Relaxed structures: Fm-3m Co2MnGe(110) on F-43m GaAs(110)

1 cell of Co2MnGe(110) on 1 of GaAs(110), with [1-10] along [1-10]; the film is strained by −0.3% and −0.3% in the plane and +0.4% along its normal. The learned potential PET-MAD placed the film on the substrate, for up to three pairs of terminations. DFT then relaxed up to 6 Å on each side of the interface, with the rest of the substrate held and the rest of the film rigid, and the same atoms of each slab alone.

The interface (12 As, 12 Co, 12 Ga, 6 Ge and 6 Mn atoms), relaxed in r2SCAN+rVV10:
48
Lattice="3.9949 0 0 0 5.6497 0 0 0 48" pbc="T T F"
As 3.987 1.229 6.858
Ga 1.99 2.421 7.527
Ga 3.994 0.015 9.011
As 1.995 4.246 9.111
As 3.994 1.387 11.077
Ga 1.997 2.811 11.109
Ga 0 0 13.091
As 1.998 4.237 13.091
As 0 1.412 15.088
Ga 1.998 2.825 15.088
Ga 0 0 17.085
As 1.998 4.237 17.085
As 0 1.412 19.083
Ga 1.998 2.825 19.083
Ga 0 0 21.081
As 1.998 4.237 21.081
As 0 1.412 23.078
Ga 1.998 2.825 23.078
As 1.992 4.233 25.076
Ga 3.989 5.64 25.068
As 3.986 1.399 27.067
Ga 1.988 2.814 27.063
Ga 3.988 0.043 29.066
As 1.984 3.987 29.22
Co 1.959 5.631 31
Mn 3.962 4.121 31.074
Ge 3.959 1.429 31.197
Co 1.963 2.749 31.161
Mn 1.963 1.329 33.119
Ge 1.964 4.187 33.12
Co 3.961 5.574 33.105
Co 3.961 2.782 33.163
Ge 3.953 1.341 35.142
Co 1.956 2.754 35.129
Mn 3.953 4.173 35.147
Co 1.955 5.58 35.13
Mn 1.959 1.344 37.148
Co 3.957 2.756 37.148
Ge 1.959 4.169 37.148
Co 3.957 5.581 37.148
Ge 3.957 1.344 39.16
Co 1.959 2.756 39.16
Mn 3.957 4.169 39.16
Co 1.959 5.581 39.16
Mn 1.959 1.344 41.172
Co 3.957 2.756 41.172
Ge 1.959 4.169 41.172
Co 3.957 5.581 41.172

The strained slab of Fm-3m Co2MnGe(110) alone (12 Co, 6 Ge and 6 Mn atoms), relaxed in r2SCAN+rVV10:
24
Lattice="3.9949 0 0 0 5.6497 0 0 0 24" pbc="T T F"
Co 1.641 0.184 7.006
Ge 3.638 1.54 6.979
Co 1.641 2.896 7.006
Mn 3.638 4.365 6.96
Co 3.638 0.124 9
Mn 1.641 1.541 9.001
Co 3.638 2.957 9
Ge 1.641 4.365 8.966
Co 1.641 0.124 10.998
Ge 3.638 1.54 10.996
Co 1.641 2.956 10.998
Mn 3.638 4.365 11.001
Co 3.638 0.128 13.006
Mn 1.641 1.54 13.006
Co 3.638 2.953 13.006
Ge 1.641 4.365 13.006
Co 1.641 0.128 15.018
Ge 3.638 1.54 15.018
Co 1.641 2.953 15.018
Mn 3.638 4.365 15.018
Co 3.638 0.128 17.03
Mn 1.641 1.54 17.03
Co 3.638 2.953 17.03
Ge 1.641 4.365 17.03
